Relaxed crystal structures

Ta4Ga2C3 (P-3m1), relaxed in r2SCAN:
{"group": "P-3m1", "cell": {"a": 3.117, "c": 14.289}, "sites": [["C", "1a", 0, 0, 0], ["Ta", "2d", "1/3", "2/3", 0.0936], ["C", "2d", "2/3", "1/3", 0.1838], ["Ta", "2c", 0, 0, 0.2667], ["Ga", "2d", "1/3", "2/3", 0.4238]]}

Ta4Hg2GaC2 (P63/mmc), relaxed in r2SCAN:
{"group": "P6_3/mmc", "cell": {"a": 3.155, "c": 32.478}, "sites": [["Hg", "4f", "1/3", "2/3", 0.0381], ["Ta", "4f", "1/3", "2/3", 0.611], ["C", "4e", 0, 0, 0.1468], ["Ta", "4f", "1/3", "2/3", 0.1841], ["Ga", "2d", "1/3", "2/3", 0.75]]}

Ta4GaSn2C2 (P-6m2), relaxed in r2SCAN:
{"group": "P-6m2", "cell": {"a": 3.144, "c": 18.029}, "sites": [["Ga", "1e", "2/3", "1/3", 0], ["Ta", "2h", "1/3", "2/3", 0.1189], ["C", "2g", 0, 0, 0.1867], ["Ta", "2i", "2/3", "1/3", 0.2529], ["Sn", "2h", "1/3", "2/3", 0.3921]]}

Ta4InGaSnC2 (P3m1), relaxed in r2SCAN:
{"group": "P3m1", "cell": {"a": 3.17, "c": 16.572}, "sites": [["Ga", "1c", "2/3", "1/3", 0], ["Ta", "1b", "1/3", "2/3", 0.1279], ["C", "1a", 0, 0, 0.2006], ["Ta", "1c", "2/3", "1/3", 0.2729], ["In", "1b", "1/3", "2/3", 0.4147], ["Sn", "1b", "1/3", "2/3", 0.5881], ["Ta", "1c", "2/3", "1/3", 0.7276], ["C", "1a", 0, 0, 0.7998], ["Ta", "1b", "1/3", "2/3", 0.8717]]}

Ta12InGa3SnC8 (P3m1), relaxed in r2SCAN:
{"group": "P3m1", "cell": {"a": 3.11, "c": 41.194}, "sites": [["Ga", "1c", "2/3", "1/3", 0], ["Ta", "1b", "1/3", "2/3", 0.0526], ["C", "1a", 0, 0, 0.083], ["Ta", "1c", "2/3", "1/3", 0.1147], ["C", "1b", "1/3", "2/3", 0.1464], ["Ta", "1a", 0, 0, 0.1768], ["Ga", "1c", "2/3", "1/3", 0.2294], ["Ta", "1a", 0, 0, 0.2819], ["C", "1b", "1/3", "2/3", 0.3125], ["Ta", "1c", "2/3", "1/3", 0.3443], ["C", "1a", 0, 0, 0.3759], ["Ta", "1b", "1/3", "2/3", 0.4061], ["In", "1c", "2/3", "1/3", 0.4644], ["Sn", "1c", "2/3", "1/3", 0.5358], ["Ta", "1b", "1/3", "2/3", 0.5939], ["C", "1a", 0, 0, 0.6244], ["Ta", "1c", "2/3", "1/3", 0.656], ["C", "1b", "1/3", "2/3", 0.6876], ["Ta", "1a", 0, 0, 0.718], ["Ga", "1c", "2/3", "1/3", 0.7706], ["Ta", "1a", 0, 0, 0.8232], ["C", "1b", "1/3", "2/3", 0.8537], ["Ta", "1c", "2/3", "1/3", 0.8853], ["C", "1a", 0, 0, 0.917], ["Ta", "1b", "1/3", "2/3", 0.9474]]}

Ta12InGa3C8Sb (P3m1), relaxed in r2SCAN:
{"group": "P3m1", "cell": {"a": 3.11, "c": 41.553}, "sites": [["Ga", "1c", "2/3", "1/3", 0], ["Ta", "1b", "1/3", "2/3", 0.0521], ["C", "1a", 0, 0, 0.0823], ["Ta", "1c", "2/3", "1/3", 0.1136], ["C", "1b", "1/3", "2/3", 0.145], ["Ta", "1a", 0, 0, 0.1752], ["Ga", "1c", "2/3", "1/3", 0.2273], ["Ta", "1a", 0, 0, 0.2793], ["C", "1b", "1/3", "2/3", 0.3095], ["Ta", "1c", "2/3", "1/3", 0.3409], ["C", "1a", 0, 0, 0.3724], ["Ta", "1b", "1/3", "2/3", 0.4023], ["In", "1c", "2/3", "1/3", 0.4614], ["Sb", "1c", "2/3", "1/3", 0.5404], ["Ta", "1b", "1/3", "2/3", 0.5981], ["C", "1a", 0, 0, 0.6279], ["Ta", "1c", "2/3", "1/3", 0.6594], ["C", "1b", "1/3", "2/3", 0.6908], ["Ta", "1a", 0, 0, 0.7207], ["Ga", "1c", "2/3", "1/3", 0.7728], ["Ta", "1a", 0, 0, 0.8248], ["C", "1b", "1/3", "2/3", 0.855], ["Ta", "1c", "2/3", "1/3", 0.8864], ["C", "1a", 0, 0, 0.9177], ["Ta", "1b", "1/3", "2/3", 0.9479]]}

Ta12HgGa3SnC8 (P3m1), relaxed in r2SCAN:
{"group": "P3m1", "cell": {"a": 3.115, "c": 40.993}, "sites": [["Ga", "1c", "2/3", "1/3", 0], ["Ta", "1b", "1/3", "2/3", 0.0527], ["C", "1a", 0, 0, 0.0833], ["Ta", "1c", "2/3", "1/3", 0.1151], ["C", "1b", "1/3", "2/3", 0.1469], ["Ta", "1a", 0, 0, 0.1774], ["Ga", "1c", "2/3", "1/3", 0.2302], ["Ta", "1a", 0, 0, 0.2828], ["C", "1b", "1/3", "2/3", 0.3129], ["Ta", "1c", "2/3", "1/3", 0.3451], ["C", "1a", 0, 0, 0.3773], ["Ta", "1b", "1/3", "2/3", 0.4062], ["Hg", "1c", "2/3", "1/3", 0.4646], ["Sn", "1c", "2/3", "1/3", 0.5341], ["Ta", "1b", "1/3", "2/3", 0.5925], ["C", "1a", 0, 0, 0.623], ["Ta", "1c", "2/3", "1/3", 0.6548], ["C", "1b", "1/3", "2/3", 0.6866], ["Ta", "1a", 0, 0, 0.717], ["Ga", "1c", "2/3", "1/3", 0.7698], ["Ta", "1a", 0, 0, 0.8226], ["C", "1b", "1/3", "2/3", 0.8531], ["Ta", "1c", "2/3", "1/3", 0.8849], ["C", "1a", 0, 0, 0.9167], ["Ta", "1b", "1/3", "2/3", 0.9472]]}

Ta14HgGa3SnC10 (P3m1), relaxed in r2SCAN:
{"group": "P3m1", "cell": {"a": 3.129, "c": 46.007}, "sites": [["Ga", "1c", "2/3", "1/3", 0], ["Ta", "1b", "1/3", "2/3", 0.0469], ["C", "1a", 0, 0, 0.0739], ["Ta", "1c", "2/3", "1/3", 0.1021], ["C", "1b", "1/3", "2/3", 0.1304], ["Ta", "1a", 0, 0, 0.1575], ["Ga", "1c", "2/3", "1/3", 0.2042], ["Ta", "1a", 0, 0, 0.2513], ["C", "1b", "1/3", "2/3", 0.2775], ["Ta", "1c", "2/3", "1/3", 0.3053], ["C", "1a", 0, 0, 0.3338], ["Ta", "1b", "1/3", "2/3", 0.3631], ["C", "1c", "2/3", "1/3", 0.3913], ["Ta", "1a", 0, 0, 0.4162], ["Hg", "1b", "1/3", "2/3", 0.4682], ["Sn", "1b", "1/3", "2/3", 0.5304], ["Ta", "1a", 0, 0, 0.5836], ["C", "1c", "2/3", "1/3", 0.6093], ["Ta", "1b", "1/3", "2/3", 0.6369], ["C", "1a", 0, 0, 0.666], ["Ta", "1c", "2/3", "1/3", 0.695], ["C", "1b", "1/3", "2/3", 0.7226], ["Ta", "1a", 0, 0, 0.7485], ["Ga", "1c", "2/3", "1/3", 0.7958], ["Ta", "1a", 0, 0, 0.8425], ["C", "1b", "1/3", "2/3", 0.8696], ["Ta", "1c", "2/3", "1/3", 0.8979], ["C", "1a", 0, 0, 0.9261], ["Ta", "1b", "1/3", "2/3", 0.9532]]}

Ta14InGa3SnC10 (P3m1), relaxed in r2SCAN:
{"group": "P3m1", "cell": {"a": 3.131, "c": 46.036}, "sites": [["Ga", "1c", "2/3", "1/3", 0], ["Ta", "1b", "1/3", "2/3", 0.0468], ["C", "1a", 0, 0, 0.0738], ["Ta", "1c", "2/3", "1/3", 0.102], ["C", "1b", "1/3", "2/3", 0.1303], ["Ta", "1a", 0, 0, 0.1573], ["Ga", "1c", "2/3", "1/3", 0.204], ["Ta", "1a", 0, 0, 0.2513], ["C", "1b", "1/3", "2/3", 0.2771], ["Ta", "1c", "2/3", "1/3", 0.3046], ["C", "1a", 0, 0, 0.3337], ["Ta", "1b", "1/3", "2/3", 0.3628], ["C", "1c", "2/3", "1/3", 0.3903], ["Ta", "1a", 0, 0, 0.4161], ["In", "1b", "1/3", "2/3", 0.4684], ["Sn", "1b", "1/3", "2/3", 0.532], ["Ta", "1a", 0, 0, 0.5842], ["C", "1c", "2/3", "1/3", 0.6099], ["Ta", "1b", "1/3", "2/3", 0.6373], ["C", "1a", 0, 0, 0.6664], ["Ta", "1c", "2/3", "1/3", 0.6954], ["C", "1b", "1/3", "2/3", 0.723], ["Ta", "1a", 0, 0, 0.7488], ["Ga", "1c", "2/3", "1/3", 0.796], ["Ta", "1a", 0, 0, 0.8427], ["C", "1b", "1/3", "2/3", 0.8697], ["Ta", "1c", "2/3", "1/3", 0.898], ["C", "1a", 0, 0, 0.9262], ["Ta", "1b", "1/3", "2/3", 0.9532]]}

Ta14TlGa3SnC10 (P3m1), relaxed in r2SCAN:
{"group": "P3m1", "cell": {"a": 3.131, "c": 46.269}, "sites": [["Ga", "1c", "2/3", "1/3", 0], ["Ta", "1b", "1/3", "2/3", 0.0466], ["C", "1a", 0, 0, 0.0734], ["Ta", "1c", "2/3", "1/3", 0.1014], ["C", "1b", "1/3", "2/3", 0.1296], ["Ta", "1a", 0, 0, 0.1565], ["Ga", "1c", "2/3", "1/3", 0.2029], ["Ta", "1a", 0, 0, 0.25], ["C", "1b", "1/3", "2/3", 0.2757], ["Ta", "1c", "2/3", "1/3", 0.3031], ["C", "1a", 0, 0, 0.332], ["Ta", "1b", "1/3", "2/3", 0.3609], ["C", "1c", "2/3", "1/3", 0.3884], ["Ta", "1a", 0, 0, 0.4138], ["Tl", "1b", "1/3", "2/3", 0.468], ["Sn", "1b", "1/3", "2/3", 0.5336], ["Ta", "1a", 0, 0, 0.5864], ["C", "1c", "2/3", "1/3", 0.6119], ["Ta", "1b", "1/3", "2/3", 0.6392], ["C", "1a", 0, 0, 0.6682], ["Ta", "1c", "2/3", "1/3", 0.6969], ["C", "1b", "1/3", "2/3", 0.7244], ["Ta", "1a", 0, 0, 0.7501], ["Ga", "1c", "2/3", "1/3", 0.7971], ["Ta", "1a", 0, 0, 0.8435], ["C", "1b", "1/3", "2/3", 0.8704], ["Ta", "1c", "2/3", "1/3", 0.8986], ["C", "1a", 0, 0, 0.9266], ["Ta", "1b", "1/3", "2/3", 0.9534]]}

Ta22TlGa5SnC16 (P3m1), relaxed in r2SCAN:
{"group": "P3m1", "cell": {"a": 3.133, "c": 70.075}, "sites": [["Ga", "1c", "2/3", "1/3", 0], ["Ta", "1b", "1/3", "2/3", 0.0307], ["C", "1a", 0, 0, 0.0484], ["Ta", "1c", "2/3", "1/3", 0.067], ["C", "1b", "1/3", "2/3", 0.0855], ["Ta", "1a", 0, 0, 0.1033], ["Ga", "1c", "2/3", "1/3", 0.1339], ["Ta", "1a", 0, 0, 0.165], ["C", "1b", "1/3", "2/3", 0.1819], ["Ta", "1c", "2/3", "1/3", 0.2], ["C", "1a", 0, 0, 0.219], ["Ta", "1b", "1/3", "2/3", 0.2381], ["C", "1c", "2/3", "1/3", 0.2562], ["Ta", "1a", 0, 0, 0.2731], ["Ga", "1b", "1/3", "2/3", 0.3041], ["Ta", "1a", 0, 0, 0.3351], ["C", "1c", "2/3", "1/3", 0.3521], ["Ta", "1b", "1/3", "2/3", 0.3702], ["C", "1a", 0, 0, 0.3892], ["Ta", "1c", "2/3", "1/3", 0.4083], ["C", "1b", "1/3", "2/3", 0.4264], ["Ta", "1a", 0, 0, 0.4432], ["Tl", "1c", "2/3", "1/3", 0.4789], ["Sn", "1c", "2/3", "1/3", 0.5222], ["Ta", "1a", 0, 0, 0.5569], ["C", "1b", "1/3", "2/3", 0.5738], ["Ta", "1c", "2/3", "1/3", 0.5918], ["C", "1a", 0, 0, 0.6109], ["Ta", "1b", "1/3", "2/3", 0.6299], ["C", "1c", "2/3", "1/3", 0.648], ["Ta", "1a", 0, 0, 0.665], ["Ga", "1b", "1/3", "2/3", 0.6959], ["Ta", "1a", 0, 0, 0.7269], ["C", "1c", "2/3", "1/3", 0.7438], ["Ta", "1b", "1/3", "2/3", 0.7619], ["C", "1a", 0, 0, 0.781], ["Ta", "1c", "2/3", "1/3", 0.8], ["C", "1b", "1/3", "2/3", 0.8181], ["Ta", "1a", 0, 0, 0.835], ["Ga", "1c", "2/3", "1/3", 0.8661], ["Ta", "1a", 0, 0, 0.8967], ["C", "1b", "1/3", "2/3", 0.9145], ["Ta", "1c", "2/3", "1/3", 0.933], ["C", "1a", 0, 0, 0.9516], ["Ta", "1b", "1/3", "2/3", 0.9693]]}

Ta22TlGa5SnC16 (R3m), relaxed in r2SCAN:
{"group": "R3m", "cell": {"a": 3.13, "c": 212.548}, "sites": [["Ga", "3a", 0, 0, 0.6667], ["Ta", "3a", 0, 0, 0.3435], ["Ta", "3a", 0, 0, 0.3232], ["C", "3a", 0, 0, 0.016], ["C", "3a", 0, 0, 0.984], ["Ta", "3a", 0, 0, 0.6888], ["Ta", "3a", 0, 0, 0.6446], ["C", "3a", 0, 0, 0.3616], ["C", "3a", 0, 0, 0.3051], ["Ta", "3a", 0, 0, 0.0341], ["Ta", "3a", 0, 0, 0.9659], ["Ga", "3a", 0, 0, 0.7109], ["Ga", "3a", 0, 0, 0.6225], ["Ta", "3a", 0, 0, 0.0545], ["Ta", "3a", 0, 0, 0.9456], ["C", "3a", 0, 0, 0.3934], ["C", "3a", 0, 0, 0.2733], ["Ta", "3a", 0, 0, 0.7327], ["Ta", "3a", 0, 0, 0.6007], ["C", "3a", 0, 0, 0.0723], ["C", "3a", 0, 0, 0.9278], ["Ta", "3a", 0, 0, 0.4119], ["Ta", "3a", 0, 0, 0.2548], ["C", "3a", 0, 0, 0.7512], ["C", "3a", 0, 0, 0.5822], ["Ta", "3a", 0, 0, 0.0902], ["Ta", "3a", 0, 0, 0.9099], ["Ga", "3a", 0, 0, 0.4337], ["Ga", "3a", 0, 0, 0.233], ["Ta", "3a", 0, 0, 0.1106], ["Ta", "3a", 0, 0, 0.8895], ["C", "3a", 0, 0, 0.7829], ["C", "3a", 0, 0, 0.5505], ["Ta", "3a", 0, 0, 0.4556], ["Ta", "3a", 0, 0, 0.2112], ["C", "3a", 0, 0, 0.1285], ["C", "3a", 0, 0, 0.8716], ["Ta", "3a", 0, 0, 0.8014], ["Ta", "3a", 0, 0, 0.532], ["C", "3a", 0, 0, 0.4741], ["C", "3a", 0, 0, 0.1926], ["Ta", "3a", 0, 0, 0.1463], ["Ta", "3a", 0, 0, 0.8538], ["Tl", "3a", 0, 0, 0.8257], ["Sn", "3a", 0, 0, 0.5085]]}

Ta22TlGa5SnC16 (R3m), relaxed in r2SCAN:
{"group": "R3m", "cell": {"a": 3.133, "c": 210.384}, "sites": [["Ga", "3a", 0, 0, 0.6667], ["Ta", "3a", 0, 0, 0.3436], ["Ta", "3a", 0, 0, 0.3231], ["C", "3a", 0, 0, 0.0162], ["C", "3a", 0, 0, 0.9839], ["Ta", "3a", 0, 0, 0.689], ["Ta", "3a", 0, 0, 0.6444], ["C", "3a", 0, 0, 0.3619], ["C", "3a", 0, 0, 0.3049], ["Ta", "3a", 0, 0, 0.0344], ["Ta", "3a", 0, 0, 0.9656], ["Ga", "3a", 0, 0, 0.7113], ["Ga", "3a", 0, 0, 0.6221], ["Ta", "3a", 0, 0, 0.055], ["Ta", "3a", 0, 0, 0.9451], ["C", "3a", 0, 0, 0.394], ["C", "3a", 0, 0, 0.2728], ["Ta", "3a", 0, 0, 0.7333], ["Ta", "3a", 0, 0, 0.6001], ["C", "3a", 0, 0, 0.073], ["C", "3a", 0, 0, 0.9271], ["Ta", "3a", 0, 0, 0.4127], ["Ta", "3a", 0, 0, 0.2541], ["C", "3a", 0, 0, 0.752], ["C", "3a", 0, 0, 0.5814], ["Ta", "3a", 0, 0, 0.091], ["Ta", "3a", 0, 0, 0.9091], ["Ga", "3a", 0, 0, 0.4347], ["Ga", "3a", 0, 0, 0.2321], ["Ta", "3a", 0, 0, 0.1117], ["Ta", "3a", 0, 0, 0.8884], ["C", "3a", 0, 0, 0.784], ["C", "3a", 0, 0, 0.5494], ["Ta", "3a", 0, 0, 0.4567], ["Ta", "3a", 0, 0, 0.2101], ["C", "3a", 0, 0, 0.1297], ["C", "3a", 0, 0, 0.8704], ["Ta", "3a", 0, 0, 0.8027], ["Ta", "3a", 0, 0, 0.5307], ["C", "3a", 0, 0, 0.4754], ["C", "3a", 0, 0, 0.1914], ["Ta", "3a", 0, 0, 0.1477], ["Ta", "3a", 0, 0, 0.8524], ["Tl", "3a", 0, 0, 0.493], ["Sn", "3a", 0, 0, 0.5075]]}
